Relaxed structures: amorphous Sb32Si7Te61

A learned potential made each cell by melting and quenching, and DFT then relaxed it at 0 K.

A cell of the glass, with its volume free (Sb32Si7Te61), relaxed in r2SCAN+rVV10:
100
Lattice="15.2208 0 0 0 15.2208 0 0 0 15.2208" pbc="T T T"
Si 4.99 11.022 0.03
Sb 0.948 11.77 0.732
Te 0.549 5.981 0.786
Te 2.764 2.853 0.891
Sb 7.416 6.576 1.043
Si 11.733 1.285 1.11
Te 11.613 6.398 1.052
Te 10.042 9.913 1.075
Sb 1.076 0.526 1.365
Te 8.709 4.048 1.447
Sb 3.042 13.596 1.813
Sb 13.924 7.864 1.857
Si 7.994 14.994 1.973
Te 13.489 2.75 2.152
Te 5.244 10.421 2.508
Te 7.866 12.567 2.524
Te 14.291 13.39 2.479
Sb 3.285 8.397 2.67
Te 10.186 0.723 3.009
Te 6.056 1.059 3.041
Te 5.476 5.876 3.001
Te 0.92 10.003 3.173
Sb 3.091 3.096 3.654
Te 8.925 7.936 3.778
Te 12.372 10.246 4.021
Te 1.306 0.916 4.202
Sb 8.702 3.715 4.265
Te 1.142 5.083 4.379
Te 1.068 12.679 4.366
Te 13.355 6.693 4.731
Sb 11.646 4.312 4.77
Sb 10.879 12.568 4.83
Sb 7.329 6.108 5.197
Si 5.776 0.025 5.33
Sb 3.639 7.478 5.431
Te 4.46 13.082 5.508
Sb 12.843 1.701 5.591
Sb 11.109 8.371 5.736
Te 5.684 9.246 6.441
Sb 14.493 10.996 6.485
Te 4.461 1.781 6.598
Te 7.927 14.832 6.555
Te 9.377 10.972 6.659
Te 12.873 13.395 6.706
Te 1.598 8.773 6.836
Sb 1.586 4.105 7.1
Te 11.492 5.264 7.429
Sb 2.977 14.55 7.465
Te 14.638 2.307 7.631
Te 11.042 1.148 7.707
Te 7.768 3.759 7.972
Sb 6.747 12.743 8.168
Te 4.532 5.728 8.33
Te 1.434 11.851 8.288
Te 12.958 9.357 8.36
Si 10.2 3.41 8.501
Te 8.408 7.561 8.467
Te 0.08 6.028 8.576
Si 5.863 7.881 8.576
Sb 11.093 11.516 8.864
Sb 6.389 1.457 9.136
Te 0.026 14.041 9.372
Sb 2.481 7.531 9.641
Te 4.657 14.004 9.705
Te 2.203 2.22 9.814
Te 8.524 13.253 10.311
Te 9.375 9.863 10.52
Sb 10.392 6.819 10.586
Te 5.053 8.96 10.675
Sb 4.669 3.158 10.859
Te 10.895 3.913 10.871
Sb 0.173 4.205 10.883
Te 0.563 9.668 11.081
Te 8.258 0.765 11.168
Te 12.405 15.104 11.196
Sb 13.983 12.698 11.486
Sb 6.385 5.826 12.004
Te 2.265 5.681 12.093
Te 13.363 6.311 12.245
Sb 2.616 11.361 12.202
Te 10.804 11.234 12.594
Te 7.854 3.472 12.769
Te 8.769 7.219 12.873
Te 4.17 1.413 12.983
Te 0.926 13.485 13.256
Si 12.97 0.898 13.404
Sb 0.33 7.766 13.366
Te 15.157 2.067 13.533
Te 6.816 10.371 13.676
Sb 11.299 8.657 14.093
Te 11.056 2.475 14.159
Te 5.155 5.885 14.544
Te 2.914 9.664 14.51
Te 4.496 13.399 14.595
Te 7.893 0.225 14.737
Sb 6.072 2.512 14.791
Te 13.818 9.856 14.759
Sb 13.472 4.443 14.874
Sb 8.85 11.993 14.855
Te 12.439 14.334 15.198

A cell of the glass, with its volume free (Sb32Si7Te61), relaxed in r2SCAN+rVV10:
100
Lattice="15.2374 0 0 0 15.2374 0 0 0 15.2374" pbc="T T T"
Te 5.239 2.496 0.005
Te 11.353 5.728 0.077
Te 15.21 7.102 0.34
Te 2.751 9.702 0.592
Sb 5.714 6.261 0.762
Sb 5.969 9.216 0.814
Si 3.187 1.531 1.082
Te 5.579 12.987 1.134
Sb 12.761 8.317 1.322
Te 0.849 12.598 1.348
Te 13.327 2.442 1.423
Sb 8.857 9.031 1.609
Te 8.881 3.165 1.691
Sb 11.562 12.346 1.835
Te 2.098 3.738 1.925
Sb 6.743 1.378 2.308
Sb 2.862 7.686 2.674
Te 13.622 10.684 2.89
Si 14.979 3.488 3.001
Te 3.584 0.152 3.141
Sb 15.199 14.825 3.074
Te 8.722 11.372 3.239
Te 14.547 6.011 3.383
Te 8.015 6.993 3.359
Sb 2.561 11.922 3.606
Te 10.656 5.89 3.745
Te 5.255 8.682 3.722
Te 12.375 14.344 3.652
Sb 10.36 2.01 3.823
Te 5.773 3.678 3.825
Te 1.298 9.439 4.251
Te 8.398 0.246 4.72
Sb 3.109 2.733 4.699
Sb 11.496 9.221 4.7
Te 14.949 2.217 5.123
Te 0.858 13.33 5.335
Te 5.171 12.749 5.574
Te 2.759 5.614 5.703
Sb 7.356 10.564 5.727
Te 9.91 4.15 5.776
Te 13.503 5.673 6.031
Sb 7.15 2.886 6.248
Te 11.754 11.62 6.26
Sb 13.748 8.533 6.469
Te 9.343 8.433 6.652
Te 6.528 5.559 7.241
Te 4.524 1.82 7.299
Sb 2.282 8.488 7.339
Sb 0.619 4.701 7.373
Sb 8.23 12.821 7.387
Si 10.751 10.058 7.985
Te 11.949 14.688 7.965
Te 1.422 11.039 8.342
Sb 5.462 12.602 8.348
Sb 4.214 4.459 8.402
Te 1.03 0.824 8.48
Te 6.376 9.886 8.841
Te 13.195 3.356 9.009
Te 12.548 8.604 9.023
Te 9.042 3.003 9.234
Te 0.781 6.912 9.157
Te 10.312 5.485 9.304
Te 4.249 8.085 9.366
Te 9.4 11.396 9.612
Sb 13.988 13.743 9.567
Sb 8.057 7.167 9.937
Sb 3.125 15.132 10.129
Sb 11.207 1.342 10.181
Si 14.976 2.127 10.229
Sb 3.042 10.834 10.637
Te 5.654 3.362 10.745
Te 8.605 15.012 10.812
Te 12.458 11.915 11.378
Te 1.273 3.723 11.476
Te 1.642 13.223 11.636
Te 13.939 0.405 11.76
Te 9.769 8.443 11.8
Sb 6.023 6.091 11.88
Te 13.42 6.252 11.931
Te 1.361 9.151 12.197
Sb 3.387 1.996 12.25
Sb 10.636 5.762 12.396
Te 5.494 13.868 12.497
Sb 8.239 1.786 12.801
Te 5.576 9.361 12.903
Sb 10.563 13.755 13.041
Te 10.949 2.425 13.065
Si 3.344 8.525 13.666
Sb 14.192 11.685 13.713
Te 8.816 11.576 13.848
Te 7.673 5.426 14.033
Te 3.441 6.046 14.208
Te 12.169 9.778 14.242
Te 14.682 3.191 14.349
Si 13.641 5.535 14.306
Sb 3.405 13.14 14.402
Si 7.086 13.337 14.396
Te 1.776 0.388 14.547
Te 12.906 13.907 14.995
Te 8.706 15.203 15.028

A cell of the glass, with its volume free (Sb32Si7Te61), relaxed in r2SCAN+rVV10:
100
Lattice="15.269 0 0 0 15.269 0 0 0 15.269" pbc="T T T"
Sb 7.347 4.149 0.188
Te 1.506 7.788 0.22
Si 6.149 8.367 0.389
Te 9.796 13.009 0.39
Sb 2.803 14.412 0.414
Te 4.608 2.11 0.546
Te 14.012 4.652 0.546
Te 11.941 1.473 0.615
Te 0.629 0.976 0.867
Sb 7.23 11.864 1.154
Te 4.558 10.07 1.491
Sb 9.098 0.243 1.764
Te 6.49 6.477 1.984
Te 13.578 12.974 1.995
Sb 10.991 4.504 2.294
Sb 0.055 6.441 2.367
Te 13.2 8.822 2.358
Te 6.475 14.663 2.715
Si 15.159 14.763 2.824
Te 8.454 3.306 2.866
Sb 2.913 2.239 3.015
Sb 10.774 11.688 3.044
Sb 15.227 10.72 3.14
Te 2.486 4.97 3.183
Te 10.019 7.005 3.453
Te 1.951 13.516 3.541
Te 8.043 10.748 3.764
Te 14.123 1.473 4.014
Te 10.376 14.155 4.313
Te 5.392 3.045 4.41
Te 13.692 4.886 4.806
Te 1.226 8.246 4.904
Te 3.983 8.343 4.89
Sb 12.29 7.689 5.042
Sb 7.363 13.293 5.042
Te 4.743 12.08 5.42
Te 10.696 2.196 5.702
Sb 8.759 5.326 5.763
Te 11.37 10.527 5.793
Sb 14.242 10.508 5.882
Sb 3.669 14.613 5.97
Sb 1.255 2.092 6.073
Te 7.07 7.628 6.067
Sb 12.635 0.022 6.187
Sb 0.945 5.008 6.254
Sb 4.666 6.116 6.532
Te 14.807 13.101 6.796
Si 5.413 2.447 6.876
Te 6.173 0.094 7.361
Sb 12.655 3.928 7.527
Te 10.758 6.285 7.53
Te 2.452 10.58 7.877
Te 8.11 11.27 7.921
Sb 9.119 1.354 7.973
Te 14.534 1.422 8.054
Te 3.27 3.055 8.082
Te 7.161 3.867 8.052
Te 10.81 14.147 8.378
Sb 5.543 9.356 8.691
Si 1.136 12.523 8.721
Te 2.673 14.503 8.696
Te 14.98 5.195 8.838
Sb 0.912 8.244 8.802
Sb 9.888 9.279 9.147
Te 3.908 6.957 9.179
Te 13.591 9.615 9.307
Te 7.675 7.475 9.641
Te 10.745 2.825 9.874
Sb 12.347 0.449 10.221
Si 7.797 11.909 10.364
Te 7.782 14.336 10.939
Te 5.601 10.829 11.116
Te 0.27 12.689 11.098
Te 11.139 7.13 11.393
Si 14.762 10.272 11.405
Te 9.819 10.889 11.455
Sb 4.924 14.322 11.455
Te 1.41 8.632 11.583
Te 5.441 1.846 11.712
Te 12.861 4.242 12.158
Te 14.559 2.026 12.348
Te 7.738 4.473 12.265
Sb 8.403 7.17 12.414
Te 11.095 14.697 12.568
Te 2.482 4.403 12.853
Te 2.244 0.137 12.971
Si 3.604 2.226 13.412
Sb 14.645 6.152 13.534
Te 5.053 7.537 13.529
Te 13.415 10.44 13.532
Sb 10.366 2.264 13.6
Sb 12.292 7.872 13.898
Sb 3.712 10.933 14.149
Te 5.51 13.198 14.124
Sb 13.562 15.255 14.1
Te 7.891 1.194 14.498
Te 10.027 5.051 14.931
Te 8.25 9.594 15.013
Te 1.287 12.113 15
Sb 3.49 5.758 15.192

A cell of the glass, with its volume free (Sb32Si7Te61), relaxed in r2SCAN+rVV10:
100
Lattice="15.2738 0 0 0 15.2738 0 0 0 15.2738" pbc="T T T"
Sb 0.697 3.796 0.161
Te 13.255 1.544 0.289
Sb 14.741 8.116 0.342
Sb 12.056 13.143 0.437
Te 4.201 0.622 0.715
Si 6.593 1.359 0.989
Te 2.987 5.163 1.078
Te 11.832 8.111 1.061
Te 2.075 12.14 1.118
Te 9.724 11.749 1.163
Si 2.944 9.83 1.748
Si 8.609 4.785 2.108
Te 11.731 0.016 2.285
Te 6.319 3.604 2.305
Sb 5.736 7.198 2.335
Te 5.379 10.038 2.369
Te 0.853 0.81 2.48
Te 7.896 15.103 2.479
Te 13.97 11.518 2.631
Te 14.626 4.713 2.835
Te 10.36 3.451 3.326
Te 8.408 7.06 3.255
Te 1.356 8.599 3.337
Sb 11.308 10.573 3.306
Sb 3.5 0.666 3.511
Si 0.142 2.675 4.063
Sb 13.661 13.93 4.306
Sb 2.133 5.83 4.432
Te 2.661 13.341 4.43
Sb 8.178 1.975 4.541
Te 8.263 10.577 4.795
Te 4.896 6.464 4.933
Te 12.304 7.076 4.883
Te 11.136 12.827 5.073
Sb 7.058 13.179 5.278
Sb 0.487 10.625 5.358
Sb 4.627 11.515 5.433
Te 13.472 1.893 5.503
Te 2.125 3.029 5.6
Sb 12.88 9.655 5.838
Te 9.983 0.474 6.195
Sb 13.634 5.188 6.609
Te 8.195 4.296 6.835
Te 6.843 9.212 6.824
Te 5.778 0.565 6.911
Sb 0.978 6.713 7.031
Te 14.944 13.086 7.047
Te 2.32 9.246 7.134
Sb 5.484 3.668 7.442
Sb 9.993 7.436 7.584
Sb 15.206 1.36 7.83
Te 8.189 12.831 7.911
Sb 10.06 2.511 8.13
Te 3.965 12.29 8.079
Te 11.705 9.61 8.411
Te 5.229 6.459 8.543
Sb 12.478 13.03 8.483
Sb 2.396 4.948 8.83
Te 11.945 5.662 8.756
Si 6.986 14.916 8.903
Sb 6.301 10.997 9.076
Te 12.773 0.625 9.189
Te 14.97 3.794 9.287
Sb 1.247 10.206 9.695
Te 8.735 1.004 10.144
Te 14.868 7.973 10.074
Te 5.153 2.866 10.167
Te 8.714 7.824 10.157
Te 1.269 14.957 10.322
Si 5.931 5.219 10.638
Te 8.459 5.165 10.833
Te 3.473 8.801 10.848
Te 5.557 13.969 10.765
Te 13.404 11.917 10.855
Sb 1.839 6.557 11.254
Te 9.058 11.375 11.546
Sb 14.11 14.726 11.808
Te 2.902 11.927 12.311
Te 11.546 7.205 12.504
Te 11.33 3.254 12.553
Sb 7.939 14.066 12.591
Te 13.979 2.469 12.699
Te 4.948 6.27 12.704
Sb 6.723 10.49 12.84
Sb 2.73 14.776 12.786
Te 2.242 2.999 12.882
Te 10.915 14.568 13.467
Te 7.311 1.545 13.849
Te 14.474 10.277 13.784
Te 14.731 5.848 13.85
Sb 10.602 9.46 14.066
Si 1.63 10.91 14.214
Sb 4.473 3.851 14.291
Te 7.962 8.44 14.307
Te 0.4 14.535 14.304
Te 6.586 12.706 14.636
Sb 11.721 5.47 14.676
Te 2.685 8.646 14.78
Sb 10.437 1.724 14.909
Te 8.822 4.988 14.913

A cell of the glass, with its volume free (Sb32Si7Te61), relaxed in r2SCAN+rVV10:
100
Lattice="15.1958 0 0 0 15.1958 0 0 0 15.1958" pbc="T T T"
Te 4.619 6.27 0.477
Sb 1.587 9.087 0.807
Sb 11.826 6.488 1.09
Sb 10.523 9.743 1.103
Te 14.735 11.046 1.096
Te 8.95 6.658 1.257
Sb 14.81 2.175 1.429
Te 4.643 11.972 1.525
Te 12.154 3.68 1.609
Te 1.973 0.022 1.731
Te 4.919 3.686 1.694
Te 9.423 0.696 1.845
Te 8.076 10.764 2.046
Sb 2.018 5.382 2.357
Te 15.156 7.347 2.391
Te 13.431 14.498 2.811
Sb 5.595 7.406 2.898
Sb 3.788 9.694 3.132
Te 5.606 1.052 3.465
Te 8.262 4.114 3.499
Te 11.776 10.301 3.638
Si 0.604 14.225 3.64
Te 9.771 13.808 3.785
Te 0.226 3.733 3.959
Te 1.151 11.824 4.087
Sb 5.735 13.267 4.209
Te 11.781 6.08 4.311
Sb 2.718 2.203 4.394
Te 3.491 6.589 4.644
Si 11.923 14.751 4.877
Si 11.097 8.408 5.109
Si 9.437 5.493 5.206
Sb 7.545 1.954 5.279
Te 8.606 7.924 5.486
Te 5.269 10.54 5.478
Te 11.594 1.785 5.747
Te 1.347 0.149 5.801
Sb 3.387 12.834 5.838
Sb 14.698 9.229 5.883
Te 9.251 11.592 6.325
Te 12.987 13.09 6.513
Te 0.667 6.664 6.706
Te 5.975 3.893 6.771
Te 5.957 14.356 6.922
Sb 3.15 3.611 6.967
Te 12.258 8.891 7.307
Te 9.805 4.354 7.469
Te 14.672 2.911 7.604
Sb 13.501 5.459 7.764
Te 0.977 10.626 7.834
Si 10.865 12.864 7.834
Sb 6.967 11.911 8.029
Te 4.365 7.9 8.176
Te 9.763 15.089 8.355
Sb 8.011 6.8 8.698
Te 2.983 1.623 9.004
Sb 1.68 8.181 9.111
Sb 7.827 2.8 9.208
Si 0.926 2.916 9.681
Te 13.121 0.431 10.047
Te 10.518 6.651 9.979
Te 4.177 11.602 9.974
Te 11.162 11.707 10.032
Te 7.702 9.289 10.148
Si 5.175 9.28 10.152
Sb 8.314 13.424 10.22
Te 6.024 0.032 10.33
Te 6.65 5.012 10.575
Te 1.598 5.197 10.61
Sb 13.983 5.568 10.618
Te 13.814 8.429 10.586
Te 10.208 2.782 10.938
Te 14.707 2.098 11.629
Sb 2.172 9.9 11.763
Te 14.835 12.08 12.048
Sb 11.346 8.419 12.143
Sb 12.324 13.839 12.114
Te 4.411 8.187 12.287
Sb 9.17 5.025 12.37
Te 2.334 15.153 12.405
Sb 4.779 13.537 12.505
Te 4.554 3.499 12.712
Te 9.527 15.072 12.842
Sb 6.922 1.789 12.892
Te 7.411 11.557 13.031
Te 11.978 5.944 13.463
Te 0.544 8.097 13.537
Sb 13.579 10.219 13.846
Te 8.437 7.933 14.022
Te 3.038 11.408 14.139
Sb 0.869 13.551 14.334
Te 13.528 0.235 14.366
Sb 10.886 1.823 14.711
Sb 3.356 2.172 14.835
Te 8.351 3.495 14.791
Te 1.02 3.91 14.809
Te 5.899 15.148 14.833
Sb 8.595 13.417 14.971
Sb 6.397 9.881 15.113
Te 11.453 12.212 15.161

A cell of the glass, with its volume free (Sb32Si7Te61), relaxed in r2SCAN+rVV10:
100
Lattice="15.2055 0 0 0 15.2055 0 0 0 15.2055" pbc="T T T"
Te 2.202 12.339 0.223
Te 13.17 9.087 0.314
Sb 9.958 14.416 0.374
Si 13.481 6.621 0.465
Sb 3.01 3.799 0.612
Sb 13.112 2.638 1.047
Sb 4.874 12.869 1.011
Te 0.111 0.455 1.101
Te 4.918 7.487 1.104
Te 11.655 5.134 1.314
Sb 10.627 10.206 1.329
Si 5.888 1.334 1.365
Te 0.343 6.6 1.934
Te 8.351 12.304 1.915
Te 5.508 3.717 1.958
Sb 2.778 9.379 1.998
Te 9.242 3.193 2.481
Te 4.05 15.179 2.491
Te 8.021 0.726 2.606
Te 11.768 14.764 2.729
Te 9.74 7.603 3.097
Sb 7.206 9.151 3.087
Te 0.184 10.737 3.097
Te 0.479 4.123 3.236
Te 4.606 11.114 3.294
Te 11.82 11.225 4.109
Sb 9.832 13.205 4.225
Sb 14.925 13.452 4.174
Sb 11.698 2.282 4.25
Te 6.021 6.906 4.527
Te 2.747 7.987 4.513
Sb 8.609 5.637 4.863
Te 2.281 13.738 5.277
Te 3.024 1.968 5.418
Te 14.201 1.17 5.524
Te 6.314 14.193 5.503
Sb 0.615 9.639 5.63
Te 7.912 10.598 5.576
Te 0.787 5.226 5.778
Te 13.485 7.973 5.808
Sb 10.646 9.202 5.861
Te 10.025 0.983 6.113
Te 12.08 4.676 6.416
Si 5.096 1.03 6.509
Sb 3.897 4.487 6.503
Te 14.08 12.228 6.659
Te 6.479 3.054 6.931
Sb 6.515 8.552 7.152
Te 4.154 10.956 7.236
Te 8.922 6.916 7.434
Sb 14.543 3.573 7.642
Si 5.581 13.018 7.606
Sb 12.844 15.04 7.631
Sb 1.366 13.03 7.864
Sb 10.156 3.233 8.052
Te 3.457 7.465 8.189
Te 11.05 10.574 8.352
Te 4.26 14.933 8.657
Te 9.188 13.7 8.792
Te 2.782 3.442 8.893
Sb 12.809 8.364 8.889
Te 0.127 0.111 9.102
Te 0.029 9.815 9.297
Si 7.07 12.505 9.36
Te 12.219 1.973 9.535
Te 14.721 5.74 9.599
Te 7.218 9.975 9.755
Sb 4.295 10.527 10.079
Sb 2.303 5.912 10.201
Te 7.918 1.793 10.317
Te 10.772 4.926 10.729
Te 6.872 5.636 10.82
Sb 9.268 7.32 11.063
Te 12.718 13.027 11.114
Sb 5.29 13.14 11.196
Sb 9.947 15.15 11.17
Si 8.527 3.915 11.541
Te 1.792 12.431 11.518
Te 12.256 8.656 11.848
Sb 14.444 10.814 11.786
Te 2.563 1.466 11.956
Sb 15.011 1.79 12.011
Sb 10.59 11.333 12.402
Te 8.492 13.462 12.961
Te 13.9 5.963 13.237
Te 5.362 10.933 13.175
Te 3.739 4.691 13.253
Si 2.816 11.014 13.348
Te 1.887 8.659 13.426
Sb 4.525 7.404 13.533
Sb 14.272 14.781 13.79
Sb 9.819 7.092 13.936
Te 11.821 1.142 13.968
Te 8.795 3.455 14.018
Te 5.798 0.748 14.137
Te 15.086 3.659 14.33
Te 8.671 9.639 14.364
Sb 2.966 0.966 14.783
Te 7.54 5.765 14.93
Te 11.895 12.249 14.862
